Relaxed surfaces of HfNbSn (I4/mmm)

Miller indices refer to the conventional cell with roughly a = 4.1 Å, c = 15.3 Å. A slab's termination, or an adsorbate's site, needn't be the most stable one. Unless it was free, the lattice is the bulk crystal's, which may come from another functional.

A (001) slab (2 Hf, 2 Nb and 2 Sn atoms), relaxed in RPBE:
6
Lattice="4.1021 0 0 0 4.1021 0 0 0 20.1842" pbc="T T F"
Sn 2.051 2.051 7.76
Hf 0 0 7.862
Nb 2.051 0 10.092
Nb 0 2.051 10.092
Hf 0 0 12.322
Sn 2.051 2.051 12.425

A (001) slab with H added as an adsorbate (1 H, 4 Hf, 4 Nb and 4 Sn atoms), relaxed in RPBE with the first 8 atoms held:
13
Lattice="4.1021 4.1021 0 -4.1021 4.1021 0 0 0 20.1842" pbc="T T F"
Sn -2.051 2.051 6.51
Sn 2.051 2.051 6.51
Hf 0 0 6.612
Hf 0 4.102 6.612
Nb 0 2.051 8.842
Nb -2.051 4.102 8.842
Nb 2.051 4.102 8.842
Nb 0 6.153 8.842
Sn -1.763 6.153 11.127
Sn 1.763 6.153 11.127
Hf 0 0.332 11.258
Hf 0 3.77 11.258
H 0 2.051 12.385

A (001) slab with H added as an adsorbate (1 H, 4 Hf, 4 Nb and 4 Sn atoms), relaxed in RPBE with the first 8 atoms held:
13
Lattice="4.1021 4.1021 0 -4.1021 4.1021 0 0 0 20.1842" pbc="T T F"
Sn -2.051 2.051 6.51
Sn 2.051 2.051 6.51
Hf 0 0 6.612
Hf 0 4.102 6.612
Nb 0 2.051 8.842
Nb -2.051 4.102 8.842
Nb 2.051 4.102 8.842
Nb 0 6.153 8.842
Sn -2.053 2.053 11.128
Sn -2.047 6.149 11.129
Hf -0.003 0.003 11.154
Hf 0.006 4.096 11.444
H -0.081 4.183 13.308

A (001) slab (4 Hf, 4 Nb and 4 Sn atoms), relaxed in RPBE with the first 8 atoms held:
12
Lattice="4.1021 4.1021 0 -4.1021 4.1021 0 0 0 20.1842" pbc="T T F"
Sn -2.051 2.051 6.51
Sn 2.051 2.051 6.51
Hf 0 0 6.612
Hf 0 4.102 6.612
Nb 0 2.051 8.842
Nb -2.051 4.102 8.842
Nb 2.051 4.102 8.842
Nb 0 6.153 8.842
Hf 0 0.003 11.075
Hf 0 4.099 11.075
Sn -2.051 2.051 11.171
Sn 2.051 2.051 11.171
